Relaxed structures from a DFT study of the Σ9 (771)/(-5-57)[1-10] asymmetric tilt grain boundary in diamond-cubic C

They can include metastable forms and reference structures, such as a clean host or a free molecule. Learned potentials proposed many of the starting structures, and made any amorphous part.

One form of the boundary (C234), relaxed in r2SCAN:
234
Lattice="5.0347 0 -0.0002 -1.2587 12.5235 0.0007 -2.5147 -0.4254 21.2152" pbc="T T T"
C 0.632 11.189 0.113
C 3.144 11.199 0.133
C -0.63 10.298 0.208
C 1.889 10.296 0.202
C 0.63 7.625 0.481
C 3.146 7.632 0.482
C -0.639 6.764 0.575
C 1.897 6.763 0.577
C 0.629 4.144 0.838
C 1.886 3.256 0.931
C 4.408 3.253 0.926
C 3.147 4.13 0.854
C 0.631 0.561 1.252
C 3.147 0.578 1.29
C 0.633 12.212 1.352
C 3.145 12.212 1.36
C -0.629 9.494 1.515
C 1.887 9.496 1.51
C 0.632 8.621 1.623
C 3.143 8.623 1.626
C -0.642 6.027 1.919
C 1.899 6.022 1.925
C 3.146 5.109 2.044
C 0.627 5.203 1.971
C 4.427 2.535 2.241
C 1.868 2.54 2.25
C 0.631 1.625 2.356
C 3.149 1.709 2.463
C -0.628 10.455 2.634
C 1.888 10.456 2.631
C 0.63 11.331 2.643
C 3.148 11.33 2.647
C 0.632 7.889 2.997
C 3.142 7.895 2.999
C -0.636 7.021 3.095
C 1.892 6.997 3.116
C 0.622 4.506 3.256
C -0.496 3.519 3.384
C 1.75 3.528 3.403
C 3.15 4.313 3.448
C 0.631 1.348 3.887
C 3.155 1.372 3.979
C -0.627 9.788 4
C 1.887 9.787 3.998
C 0.632 8.936 4.141
C 3.145 8.94 4.142
C 0.637 11.786 4.167
C 3.144 11.78 4.167
C 0.619 2.765 4.283
C 1.898 0.725 4.476
C 4.404 0.713 4.477
C 1.889 6.205 4.528
C -0.637 6.271 4.452
C 3.179 5.327 4.597
C 0.59 5.373 4.57
C -0.626 11.109 4.768
C 1.888 11.105 4.768
C 0.63 8.199 5.45
C 3.144 8.203 5.453
C -0.633 7.315 5.564
C 1.889 7.298 5.582
C 3.201 2.909 5.674
C 0.592 3.009 5.702
C 3.554 4.43 5.827
C 0.219 4.484 5.86
C -0.614 0.831 6.022
C 1.881 0.874 6.01
C -0.627 2.302 6.309
C 1.902 2.401 6.283
C -0.623 11.202 6.308
C 1.885 11.205 6.307
C 0.638 0.202 6.624
C 3.145 0.21 6.617
C 0.631 9.023 6.792
C 3.145 9.027 6.793
C -1.888 10.564 6.928
C 0.632 10.558 6.927
C -0.631 6.992 7.084
C 1.888 6.981 7.091
C 3.18 4.788 7.349
C 0.587 4.818 7.355
C -0.63 8.467 7.472
C 1.889 8.462 7.479
C 3.153 6.311 7.645
C 0.621 6.322 7.658
C -0.628 2.621 7.809
C 1.895 2.642 7.785
C -0.631 4.161 8.049
C 1.887 4.171 7.961
C 0.635 0.468 8.142
C 3.146 0.47 8.139
C 0.636 1.994 8.414
C 3.147 1.997 8.418
C -1.887 10.844 8.488
C 0.631 10.841 8.488
C -0.628 -0.161 8.762
C 1.89 -0.164 8.764
C -0.629 8.713 8.938
C 1.889 8.711 8.944
C -0.629 10.229 9.142
C 1.889 10.228 9.144
C 0.627 6.56 9.217
C 3.15 6.554 9.212
C 1.888 4.419 9.518
C -1.883 8.069 9.542
C 0.626 8.072 9.545
C -0.629 4.41 9.553
C -0.629 5.924 9.843
C 1.889 5.925 9.83
C 0.634 2.25 9.927
C 3.145 2.25 9.929
C 0.634 3.779 10.159
C 3.143 3.781 10.161
C -0.629 0.099 10.288
C 1.89 0.098 10.29
C -0.628 1.614 10.553
C 1.89 1.612 10.556
C -0.629 10.487 10.659
C 1.888 10.486 10.662
C -0.629 12.002 10.925
C 1.889 12 10.927
C -1.882 8.318 11.055
C 0.626 8.32 11.056
C -1.885 9.849 11.286
C 0.626 9.849 11.288
C -0.628 6.174 11.385
C 1.889 6.175 11.373
C 0.635 4.028 11.67
C 3.144 4.03 11.673
C -0.627 7.68 11.697
C 1.89 7.689 11.662
C -1.889 5.545 12.003
C 0.633 5.539 11.999
C -0.628 1.872 12.071
C 1.889 1.871 12.073
C -0.628 3.388 12.271
C 1.889 3.387 12.277
C -0.63 12.263 12.451
C 1.888 12.261 12.453
C 0.63 1.258 12.727
C 3.148 1.255 12.727
C -1.886 10.102 12.797
C 0.624 10.105 12.801
C -1.885 11.629 13.076
C 0.626 11.632 13.074
C 1.892 7.938 13.166
C -0.626 7.928 13.255
C -0.635 9.457 13.431
C 1.888 9.478 13.406
C -1.893 5.788 13.57
C 0.64 5.777 13.557
C -0.628 3.637 13.736
C 1.891 3.632 13.743
C -1.919 7.311 13.866
C 0.673 7.282 13.86
C -0.628 5.118 14.124
C 1.892 5.107 14.131
C 0.629 1.541 14.288
C 3.148 1.535 14.288
C -1.884 3.072 14.423
C 0.629 3.077 14.423
C -1.885 11.89 14.598
C 0.622 11.897 14.591
C -0.625 0.895 14.908
C 1.883 0.898 14.907
C -0.642 9.698 14.932
C 1.888 9.797 14.906
C -0.621 11.226 15.205
C 1.874 11.268 15.193
C 1.041 7.615 15.355
C -2.294 7.67 15.388
C 0.668 9.091 15.513
C -1.941 9.191 15.541
C -0.628 4.801 15.633
C 1.894 4.784 15.651
C -1.883 3.896 15.763
C 0.63 3.9 15.765
C -0.628 0.994 16.447
C 1.886 0.99 16.447
C 0.67 6.726 16.645
C -1.918 6.773 16.618
C -0.628 5.894 16.687
C -3.143 11.387 16.738
C -0.637 11.374 16.74
C 1.898 5.828 16.763
C 0.641 9.334 16.933
C -1.883 0.32 17.048
C 0.623 0.313 17.048
C -1.884 3.16 17.073
C 0.629 3.163 17.074
C -0.627 2.312 17.217
C 1.888 2.312 17.215
C -1.895 10.728 17.237
C 0.629 10.751 17.328
C -1.889 7.786 17.767
C -0.489 8.572 17.812
C 1.757 8.58 17.831
C 0.639 7.593 17.959
C -0.632 5.102 18.099
C 1.897 5.078 18.12
C -1.882 4.204 18.216
C 0.628 4.21 18.218
C -1.887 0.769 18.568
C 0.63 0.768 18.572
C -0.628 1.643 18.584
C 1.888 1.644 18.581
C -1.888 10.39 18.752
C 0.629 10.475 18.859
C -3.166 9.564 18.974
C -0.608 9.56 18.965
C 0.633 6.896 19.244
C -1.886 6.99 19.171
C -0.638 6.077 19.29
C 1.902 6.072 19.296
C -1.883 3.476 19.589
C 0.628 3.479 19.592
C -0.627 2.603 19.705
C 1.889 2.605 19.7
C -1.884 -0.113 19.855
C 0.627 -0.112 19.864
C -1.886 11.521 19.925
C 0.629 11.538 19.963
C -3.147 8.846 20.289
C -0.625 8.844 20.284
C -1.886 7.969 20.361
C 0.631 7.956 20.377
C -0.636 5.336 20.638
C 1.899 5.336 20.64
C -1.885 4.468 20.733
C 0.631 4.474 20.734
C -0.629 1.803 21.013
C 1.891 1.802 21.007
C -1.883 0.901 21.082
C 0.628 0.91 21.102

One form of the boundary (C232), relaxed in r2SCAN:
232
Lattice="5.0347 0 -0.0002 -1.2587 12.5235 0.0003 2.5181 -0.4185 21.0206" pbc="T T T"
C -0.629 10.299 0.147
C 1.888 10.299 0.147
C 0.63 11.195 0.094
C 3.146 11.195 0.098
C 0.629 7.632 0.452
C 3.147 7.633 0.452
C 1.889 6.766 0.563
C 4.405 6.766 0.563
C 0.629 4.135 0.887
C 3.147 4.134 0.888
C 1.888 3.258 1.012
C 4.406 3.258 1.012
C 0.629 0.576 1.255
C 3.147 0.578 1.263
C 0.63 12.218 1.34
C 3.146 12.218 1.342
C -0.629 9.495 1.453
C 1.888 9.495 1.454
C 0.629 8.629 1.578
C 3.147 8.63 1.577
C 1.889 6.029 1.914
C 4.404 6.029 1.914
C 0.629 5.158 2.014
C 3.147 5.153 2.021
C 0.629 1.651 2.436
C 1.886 2.535 2.376
C 4.407 2.535 2.376
C 3.147 1.657 2.452
C -0.629 10.452 2.575
C 1.888 10.453 2.576
C 0.629 11.323 2.601
C 3.147 11.323 2.602
C 0.63 7.907 2.949
C 3.146 7.91 2.945
C 1.892 7.033 3.064
C 4.401 7.033 3.064
C 3.147 4.441 3.369
C 0.629 4.457 3.356
C 1.879 3.594 3.568
C 4.414 3.594 3.568
C 0.629 1.138 3.796
C 3.147 1.167 3.827
C 1.888 9.786 3.938
C 4.406 9.784 3.936
C 0.63 8.947 4.084
C 3.146 8.948 4.083
C 0.629 11.751 4.113
C 3.147 11.75 4.113
C 1.883 0.724 4.412
C 4.41 0.723 4.412
C 1.893 6.29 4.44
C 4.4 6.291 4.441
C 0.629 5.449 4.514
C 3.147 5.409 4.536
C 1.888 11.098 4.716
C 4.406 11.089 4.716
C 1.851 3.514 5.281
C 4.442 3.514 5.281
C 0.63 8.226 5.393
C 3.146 8.228 5.393
C 1.889 7.342 5.51
C 4.404 7.343 5.511
C 0.629 4.426 5.63
C 3.147 4.315 5.663
C 1.85 0.881 5.919
C 4.443 0.881 5.919
C 1.474 2.336 6.193
C 4.819 2.336 6.193
C 1.888 11.227 6.237
C 4.406 11.191 6.246
C 5.664 0.173 6.536
C 3.146 0.272 6.527
C 0.633 9.037 6.729
C 3.143 9.039 6.728
C 0.634 10.57 6.865
C 3.142 10.571 6.862
C 1.889 6.992 7.002
C 4.404 6.995 7.002
C 0.629 4.795 7.217
C 3.147 4.755 7.218
C 1.89 8.469 7.408
C 4.404 8.474 7.407
C 0.629 6.315 7.545
C 3.147 6.301 7.538
C 1.843 2.64 7.665
C 4.451 2.64 7.665
C 1.879 4.161 7.882
C 4.414 4.161 7.882
C 3.147 0.489 8.035
C 5.664 0.467 8.055
C 3.146 2.011 8.251
C 5.664 1.997 8.351
C 0.632 10.848 8.414
C 3.144 10.849 8.409
C 1.891 -0.156 8.672
C 4.402 -0.155 8.67
C 1.889 8.714 8.867
C 4.404 8.716 8.866
C 0.629 6.555 9.116
C 3.147 6.55 9.115
C 1.892 10.23 9.067
C 4.401 10.233 9.065
C 1.886 4.418 9.419
C 4.408 4.417 9.419
C 0.629 8.069 9.46
C 3.147 8.069 9.462
C 1.887 5.925 9.736
C 4.406 5.925 9.736
C 3.146 2.263 9.794
C 5.664 2.251 9.835
C 3.146 3.788 10.04
C 5.664 3.785 10.05
C 1.891 0.102 10.192
C 4.402 0.103 10.189
C 1.893 1.617 10.443
C 4.4 1.619 10.442
C 1.893 10.487 10.579
C 4.4 10.488 10.578
C 1.891 12.002 10.831
C 4.402 12.004 10.829
C 0.629 8.32 10.97
C 3.147 8.318 10.981
C 3.147 9.842 11.226
C 0.629 9.854 11.185
C 1.887 6.181 11.285
C 4.406 6.18 11.285
C 3.146 4.037 11.558
C 5.664 4.036 11.561
C 1.886 7.688 11.602
C 4.408 7.688 11.602
C 3.146 5.555 11.906
C 5.664 5.55 11.905
C 1.892 1.872 11.955
C 4.401 1.875 11.954
C 1.889 3.39 12.155
C 4.404 3.392 12.154
C 4.402 12.261 12.349
C 1.891 12.261 12.351
C 3.149 1.257 12.612
C 5.661 1.257 12.607
C 0.629 10.108 12.669
C 3.147 10.095 12.77
C 0.629 11.639 12.966
C 3.147 11.616 12.986
C 1.879 7.944 13.139
C 4.414 7.944 13.139
C 1.843 9.465 13.355
C 4.451 9.465 13.356
C 3.146 5.804 13.483
C 5.664 5.791 13.476
C 1.89 3.631 13.614
C 4.404 3.636 13.613
C 5.664 7.31 13.804
C 3.146 7.35 13.802
C 1.889 5.111 14.019
C 4.404 5.113 14.018
C 3.151 1.534 14.158
C 5.66 1.536 14.156
C 3.151 3.067 14.292
C 5.66 3.069 14.291
C 3.147 11.834 14.494
C 0.629 11.932 14.484
C 1.888 0.915 14.775
C 4.406 0.879 14.783
C 1.474 9.77 14.828
C 4.819 9.77 14.828
C 1.85 11.225 15.101
C 4.443 11.224 15.102
C 5.664 7.679 15.391
C 3.147 7.79 15.358
C 1.889 4.763 15.51
C 4.404 4.764 15.51
C 3.147 3.877 15.627
C 5.663 3.879 15.628
C 1.851 8.592 15.74
C 4.442 8.592 15.74
C 1.888 1.016 16.304
C 4.406 1.007 16.305
C 3.147 6.696 16.485
C 5.664 6.657 16.506
C 1.893 5.814 16.58
C 4.4 5.815 16.581
C 1.883 11.382 16.608
C 4.41 11.382 16.608
C 3.146 0.355 16.907
C 5.665 0.355 16.908
C 3.147 3.158 16.938
C 5.664 3.159 16.937
C 1.888 2.321 17.085
C 4.405 2.319 17.083
C 3.147 10.938 17.193
C 5.664 10.967 17.224
C 1.879 8.512 17.453
C 4.414 8.511 17.453
C 5.664 7.648 17.665
C 3.147 7.664 17.652
C 1.892 5.072 17.957
C 4.401 5.072 17.957
C 3.147 4.195 18.075
C 5.664 4.199 18.072
C 3.146 0.783 18.419
C 5.664 0.783 18.42
C 4.405 1.652 18.445
C 6.922 1.653 18.446
C 1.886 9.57 18.645
C 4.407 9.57 18.645
C 3.147 10.448 18.569
C 5.664 10.454 18.584
C 5.664 6.947 19.006
C 3.147 6.953 19
C 1.889 6.076 19.107
C 4.404 6.077 19.107
C 3.147 3.475 19.444
C 5.664 3.477 19.443
C 4.406 2.611 19.567
C 6.922 2.611 19.567
C 3.147 -0.112 19.679
C 5.664 -0.112 19.68
C 3.147 11.528 19.758
C 5.664 11.529 19.765
C 1.888 8.848 20.009
C 4.406 8.848 20.009
C 3.147 7.971 20.132
C 5.664 7.97 20.134
C 1.889 5.339 20.457
C 4.405 5.339 20.457
C 3.147 4.472 20.569
C 5.664 4.473 20.569
C 3.147 0.91 20.923
C 5.664 0.911 20.926
C 4.406 1.807 20.874
C 6.922 1.807 20.874

One form of the boundary (C234), relaxed in r2SCAN:
234
Lattice="5.0347 0 -0.0002 -1.2587 12.5235 0.0007 -2.483 -0.5322 21.2303" pbc="T T T"
C 0.629 11.197 0.121
C 3.148 11.196 0.127
C -0.627 10.297 0.232
C 1.888 10.301 0.183
C 0.635 7.626 0.485
C 3.143 7.628 0.486
C -0.63 6.762 0.576
C 1.888 6.762 0.577
C 0.632 4.137 0.838
C 3.141 4.137 0.839
C 4.403 3.257 0.876
C 1.887 3.255 0.972
C 0.628 0.573 1.276
C 3.149 0.574 1.283
C 0.631 12.216 1.357
C 3.147 12.211 1.367
C -0.624 9.494 1.527
C 1.887 9.493 1.503
C 0.633 8.617 1.626
C 3.147 8.623 1.628
C -0.632 6.019 1.922
C 1.888 6.022 1.913
C 0.636 5.154 1.997
C 3.135 5.151 2.001
C 4.403 2.554 2.153
C 1.885 2.524 2.348
C 0.607 1.67 2.41
C 3.168 1.671 2.42
C -0.62 10.45 2.643
C 1.886 10.453 2.63
C 0.633 11.342 2.646
C 3.151 11.313 2.656
C 0.633 7.881 2.998
C 3.147 7.89 2.998
C -0.633 7.005 3.101
C 1.893 6.999 3.103
C -0.635 3.56 3.255
C 0.627 4.422 3.325
C 3.136 4.412 3.334
C 1.876 3.576 3.536
C 0.505 1.401 3.937
C 3.283 1.408 3.962
C -0.61 9.775 4.004
C 1.879 9.777 3.999
C 0.635 8.918 4.142
C 3.15 8.933 4.147
C 3.154 11.714 4.189
C 0.636 11.838 4.159
C -0.632 2.631 4.316
C 4.42 0.592 4.49
C 1.89 0.831 4.501
C 0.605 5.367 4.55
C -0.634 6.236 4.483
C 1.893 6.217 4.483
C 3.168 5.33 4.569
C -0.61 11.087 4.776
C 1.883 11.096 4.771
C 1.84 3.474 5.397
C 0.638 8.174 5.451
C 3.151 8.18 5.451
C -0.6 3.371 5.571
C -0.625 7.287 5.567
C 1.895 7.277 5.566
C 0.621 4.351 5.713
C 3.142 4.245 5.766
C -0.576 0.812 6.042
C 1.863 0.863 6.019
C -0.61 11.151 6.318
C 1.892 11.189 6.308
C 1.487 2.293 6.353
C -0.203 2.252 6.454
C 0.65 0.121 6.637
C 3.158 0.223 6.63
C 0.644 8.982 6.797
C 3.152 8.985 6.795
C -1.881 10.525 6.926
C 0.646 10.52 6.934
C -0.621 6.937 7.074
C 1.9 6.933 7.075
C 0.64 4.74 7.326
C 3.154 4.702 7.331
C -0.62 8.418 7.475
C 1.901 8.413 7.477
C 3.158 6.245 7.626
C 0.64 6.258 7.63
C 1.87 2.593 7.811
C -0.557 2.565 7.862
C -0.606 4.103 8.01
C 1.893 4.111 8.003
C 3.16 0.434 8.145
C 0.653 0.411 8.169
C 3.166 1.95 8.402
C 0.663 1.937 8.514
C -1.878 10.796 8.484
C 0.647 10.793 8.493
C -0.615 -0.211 8.771
C 1.909 -0.214 8.777
C -0.618 8.658 8.94
C 1.903 8.656 8.942
C -0.622 10.178 9.136
C 1.907 10.175 9.141
C 0.643 6.499 9.209
C 3.161 6.495 9.209
C -0.61 4.364 9.542
C 1.902 4.365 9.54
C -1.873 8.012 9.543
C 0.643 8.012 9.539
C -0.613 5.869 9.84
C 1.903 5.87 9.838
C 3.163 2.204 9.934
C 0.658 2.192 9.983
C 0.649 3.73 10.179
C 3.164 3.732 10.167
C -0.616 0.047 10.297
C 1.909 0.045 10.302
C -0.615 1.561 10.575
C 1.915 1.559 10.583
C -0.623 10.433 10.647
C 1.907 10.431 10.655
C -0.617 11.948 10.928
C 1.908 11.945 10.934
C -1.872 8.26 11.063
C 0.643 8.262 11.051
C 0.635 9.8 11.247
C -1.871 9.788 11.296
C -0.611 6.122 11.392
C 1.905 6.123 11.391
C 0.649 3.98 11.691
C 3.166 3.981 11.687
C -0.61 7.628 11.69
C 1.902 7.628 11.688
C -1.869 5.498 12.021
C 0.649 5.493 12.022
C -0.615 1.817 12.089
C 1.914 1.814 12.094
C -0.611 3.337 12.288
C 1.91 3.334 12.29
C -0.617 12.207 12.453
C 1.907 12.203 12.46
C 0.646 1.2 12.737
C 3.17 1.197 12.747
C 0.629 10.055 12.716
C -1.874 10.042 12.828
C -1.868 11.558 13.085
C 0.639 11.581 13.061
C -0.601 7.881 13.227
C 1.898 7.889 13.221
C -0.578 9.4 13.42
C 1.849 9.428 13.368
C -1.866 5.747 13.604
C 0.653 5.734 13.6
C -0.609 3.58 13.753
C 1.912 3.574 13.755
C -1.862 7.29 13.9
C 0.652 7.253 13.904
C -0.607 5.059 14.155
C 1.913 5.056 14.156
C 0.646 1.473 14.296
C 3.174 1.468 14.304
C -1.86 3.007 14.436
C 0.648 3.01 14.434
C -1.865 11.77 14.601
C 0.642 11.871 14.593
C 1.495 9.74 14.776
C -0.6 0.803 14.922
C 1.902 0.842 14.913
C -0.195 9.7 14.877
C -0.571 11.129 15.211
C 1.868 11.18 15.188
C 0.671 7.642 15.518
C -1.85 7.748 15.464
C -0.603 4.715 15.664
C 1.917 4.705 15.663
C 1.892 8.622 15.659
C -1.859 3.813 15.779
C 0.655 3.818 15.779
C -0.548 8.518 15.834
C -0.591 0.896 16.459
C 1.902 0.905 16.454
C -0.601 5.776 16.747
C 1.926 5.757 16.748
C 0.687 6.626 16.681
C -1.876 6.662 16.661
C -0.598 11.161 16.73
C -3.128 11.401 16.741
C 1.924 9.361 16.914
C -1.862 0.278 17.041
C 0.656 0.155 17.071
C -1.858 3.06 17.084
C 0.657 3.074 17.088
C -0.587 2.216 17.231
C 1.903 2.217 17.226
C -1.991 10.585 17.268
C 0.788 10.591 17.293
C -0.583 8.416 17.695
C -1.844 7.58 17.896
C 0.665 7.57 17.905
C 1.927 8.432 17.976
C -0.601 4.994 18.127
C 1.925 4.987 18.129
C -1.854 4.102 18.233
C 0.659 4.112 18.232
C -1.859 0.679 18.574
C 0.659 0.651 18.584
C -0.594 1.54 18.6
C 1.912 1.542 18.587
C -1.876 10.321 18.811
C 0.685 10.322 18.82
C -0.593 9.469 18.882
C -3.111 9.439 19.077
C -1.843 6.841 19.229
C 0.656 6.838 19.233
C -0.596 5.97 19.317
C 1.924 5.974 19.308
C -1.854 3.37 19.602
C 0.659 3.375 19.604
C -0.595 2.499 19.728
C 1.916 2.498 19.703
C -1.855 -0.219 19.863
C 0.661 -0.224 19.873
C -1.857 11.418 19.948
C 0.664 11.419 19.955
C -0.595 8.737 20.258
C -1.848 7.856 20.391
C 0.66 7.856 20.393
C -3.111 8.735 20.355
C -1.85 4.364 20.745
C 0.657 4.367 20.746
C -0.596 5.231 20.653
C 1.922 5.23 20.654
C -0.596 1.691 21.047
C 1.919 1.695 20.998
C -1.856 0.796 21.103
C 0.663 0.795 21.109

One form of the boundary (C116), relaxed in r2SCAN:
116
Lattice="2.5173 0 0 -1.2587 12.5235 -0.0007 0 -0.4299 21.0178" pbc="T T T"
C -0.629 10.299 0.147
C 0.629 11.195 0.096
C 0.629 7.633 0.452
C -0.629 6.766 0.563
C 0.629 4.135 0.888
C 1.888 3.258 1.012
C 0.629 0.577 1.26
C 0.629 12.217 1.342
C -0.629 9.495 1.453
C 0.629 8.63 1.576
C 1.888 6.029 1.914
C 0.629 5.155 2.018
C 0.629 1.656 2.444
C 1.888 2.536 2.375
C -0.629 10.452 2.575
C 0.629 11.321 2.602
C 0.629 7.909 2.945
C -0.629 7.035 3.062
C 0.629 4.449 3.364
C 1.888 3.593 3.569
C 0.629 1.154 3.811
C -0.629 9.783 3.937
C 0.629 8.946 4.083
C 0.629 11.747 4.115
C 1.888 0.719 4.409
C -0.629 6.294 4.437
C 0.629 5.433 4.524
C -0.629 11.09 4.717
C 1.888 3.51 5.28
C 0.629 8.226 5.393
C -0.629 7.341 5.51
C 0.629 4.383 5.645
C 1.888 0.882 5.913
C 1.888 2.331 6.191
C -0.629 11.203 6.243
C 0.629 0.21 6.531
C 0.629 9.033 6.729
C 0.629 10.564 6.864
C -0.629 6.99 7.001
C 0.629 4.774 7.213
C -0.629 8.467 7.408
C 0.629 6.305 7.54
C 1.888 2.639 7.653
C 1.888 4.158 7.877
C 0.629 0.474 8.041
C 0.629 1.996 8.304
C 0.629 10.843 8.411
C 1.888 -0.162 8.67
C -0.629 8.709 8.866
C 0.629 6.547 9.114
C -0.629 10.226 9.065
C 1.888 4.41 9.415
C 0.629 8.063 9.462
C 1.888 5.919 9.734
C 0.629 2.249 9.813
C 0.629 3.779 10.042
C 1.888 0.096 10.189
C 1.888 1.61 10.441
C -0.629 10.482 10.576
C -0.629 11.996 10.829
C 0.629 8.313 10.976
C 0.629 9.844 11.205
C -0.629 6.174 11.284
C 0.629 4.029 11.556
C -0.629 7.682 11.603
C 0.629 5.545 11.904
C 1.888 1.866 11.953
C 1.888 3.383 12.151
C -0.629 12.254 12.348
C 0.629 1.249 12.607
C 0.629 10.096 12.713
C 0.629 11.618 12.977
C -0.629 7.935 13.141
C -0.629 9.453 13.365
C 0.629 5.788 13.477
C 1.888 3.625 13.61
C 0.629 7.319 13.805
C 1.888 5.102 14.017
C 0.629 1.529 14.154
C 0.629 3.059 14.288
C 0.629 11.883 14.487
C 1.888 0.89 14.774
C -0.629 9.761 14.827
C -0.629 11.211 15.105
C 0.629 7.71 15.373
C 1.888 4.751 15.508
C 0.629 3.867 15.625
C -0.629 8.583 15.738
C 1.888 1.002 16.301
C 0.629 6.659 16.494
C 1.888 5.799 16.581
C -0.629 11.373 16.609
C 0.629 0.345 16.902
C 0.629 3.146 16.935
C 1.888 2.309 17.081
C 0.629 10.939 17.206
C -0.629 8.5 17.448
C 0.629 7.643 17.654
C 1.888 5.058 17.956
C 0.629 4.183 18.072
C 0.629 0.771 18.415
C 1.888 1.641 18.442
C -0.629 9.556 18.642
C 0.629 10.436 18.574
C 0.629 6.937 19
C -0.629 6.064 19.104
C 0.629 3.463 19.441
C 1.888 2.598 19.565
C 0.629 -0.125 19.676
C 0.629 11.516 19.758
C -0.629 8.834 20.006
C 0.629 7.958 20.13
C 1.888 5.326 20.455
C 0.629 4.46 20.566
C 0.629 0.897 20.922
C 1.888 1.794 20.871

One form of the boundary (C114), relaxed in r2SCAN:
114
Lattice="2.5173 0 0 -1.2587 12.5235 -0.0002 0.1302 1.3813 20.8071" pbc="T T T"
C 0.658 11.18 0.212
C -0.581 10.287 0.351
C -0.616 6.729 0.622
C 0.667 7.615 0.587
C 0.573 4.124 0.731
C 1.817 3.264 0.779
C 0.615 0.61 1.164
C 0.665 12.251 1.298
C -0.544 9.521 1.725
C 0.695 8.628 1.816
C 1.875 5.909 1.918
C 0.59 5.041 1.986
C 1.77 2.542 2.076
C 0.496 1.686 2.219
C 0.804 11.519 2.628
C -0.472 10.626 2.784
C -0.601 6.851 3.084
C 0.675 7.74 3.102
C 1.756 3.375 3.367
C 0.547 4.258 3.374
C 0.277 1.333 3.694
C 1.016 12.386 3.907
C 1.652 2.072 4.262
C -0.438 10.387 4.317
C 1.912 6.161 4.47
C 0.63 5.27 4.598
C 0.715 8.235 4.614
C -0.342 11.889 4.657
C 0.782 9.733 4.887
C -0.562 7.558 5.224
C 1.854 2.088 5.792
C 0.651 4.499 5.943
C -0.495 12.249 6.114
C 1.907 3.612 6.238
C 0.651 1.337 6.387
C 0.741 9.996 6.423
C 0.751 11.58 6.733
C -0.558 7.75 6.758
C -0.532 9.337 7.041
C 0.675 5.534 7.277
C 0.694 7.108 7.387
C 1.927 3.57 7.747
C 0.67 1.442 7.947
C 1.933 5.034 8.001
C 0.723 11.783 8.249
C 0.671 2.924 8.314
C 1.944 0.781 8.552
C -0.543 9.593 8.564
C -0.54 11.133 8.855
C 0.697 7.419 8.96
C 0.71 8.956 9.187
C 1.94 5.313 9.471
C 1.952 6.816 9.641
C 0.676 3.165 9.827
C 1.949 1.014 10.1
C 0.68 4.687 10.104
C 1.936 2.529 10.432
C -0.547 11.376 10.375
C 0.709 9.217 10.704
C -0.56 12.89 10.708
C 0.713 10.739 10.98
C -0.563 7.089 11.166
C -0.551 8.591 11.336
C 0.679 4.949 11.62
C 0.692 6.485 11.847
C 1.929 2.772 11.953
C 1.932 4.311 12.243
C -0.555 13.123 12.255
C 0.718 10.981 12.493
C 0.666 2.122 12.558
C -0.545 8.87 12.806
C 0.719 12.463 12.86
C -0.538 10.335 13.06
C 0.695 6.796 13.42
C 0.714 8.37 13.53
C 1.921 4.567 13.766
C 1.947 6.154 14.049
C 0.638 2.325 14.074
C 0.648 3.908 14.384
C 0.738 12.568 14.42
C -0.518 10.293 14.569
C 1.884 1.655 14.693
C 0.737 9.406 14.864
C -0.465 11.816 15.015
C 1.95 6.346 15.583
C 0.607 4.171 15.92
C 1.731 2.015 16.15
C 0.674 5.669 16.193
C 0.759 8.634 16.209
C -0.523 7.744 16.337
C 1.827 3.517 16.49
C -0.263 11.832 16.546
C 0.373 1.518 16.9
C 1.112 12.572 17.113
C 0.842 9.646 17.433
C -0.367 10.529 17.44
C 0.714 6.165 17.705
C 1.99 7.053 17.723
C 1.861 3.278 18.024
C 0.585 2.386 18.179
C 0.893 12.218 18.588
C -0.381 11.362 18.731
C 0.799 8.864 18.821
C -0.486 7.995 18.889
C 0.694 5.276 18.991
C 1.933 4.383 19.082
C 0.724 1.653 19.509
C 0.774 13.295 19.643
C -0.428 10.64 20.028
C 0.816 9.78 20.076
C 0.722 6.289 20.22
C 2.005 7.175 20.185
C 1.97 3.617 20.456
C 0.731 2.724 20.595
